Relaxed crystal structures

GdNiGeH2 (P63/mmc), relaxed in r2SCAN:
{"group": "P6_3/mmc", "cell": {"a": 4.104, "c": 8.114}, "sites": [["Gd", "2a", 0, 0, 0], ["Ni", "2c", "1/3", "2/3", 0.25], ["Ge", "2d", "1/3", "2/3", 0.75], ["H", "4f", "1/3", "2/3", 0.0564]]}

Hf2NiH2 (I4/mmm), relaxed in r2SCAN:
{"group": "I4/mmm", "cell": {"a": 3.165, "c": 11.581}, "sites": [["Hf", "4e", 0, 0, 0.3642], ["Ni", "2a", 0, 0, 0], ["H", "4d", 0, 0.5, 0.25]]}

Ta2NiH2 (I4/mmm), relaxed in r2SCAN:
{"group": "I4/mmm", "cell": {"a": 2.903, "c": 12.18}, "sites": [["Ta", "4e", 0, 0, 0.3594], ["Ni", "2a", 0, 0, 0], ["H", "4d", 0, 0.5, 0.25]]}

Ta2NiH2 (I4cm), no spin, relaxed in r2SCAN:
{"group": "I4cm", "cell": {"a": 6.32, "c": 5.03}, "sites": [["Ta", "8c", 0.1657, 0.6657, 0], ["Ni", "4a", 0, 0, 0.2417], ["H", "8c", 0.1266, 0.6266, 0.3847]]}

Ta2NiH2 (I4cm), relaxed in r2SCAN:
{"group": "I4cm", "cell": {"a": 6.29, "c": 5.091}, "sites": [["Ta", "8c", 0.1658, 0.6658, 0], ["Ni", "4a", 0, 0, 0.2429], ["H", "8c", 0.1266, 0.6266, 0.3812]]}

Ta4Ni2H3 (P-4m2), relaxed in r2SCAN:
{"group": "P-4m2", "cell": {"a": 3.318, "c": 9.182}, "sites": [["Ta", "2g", 0, 0.5, 0.0976], ["Ta", "2g", 0, 0.5, 0.7011], ["Ni", "2g", 0, 0.5, 0.4288], ["H", "1a", 0, 0, 0], ["H", "2f", 0.5, 0.5, 0.1953]]}
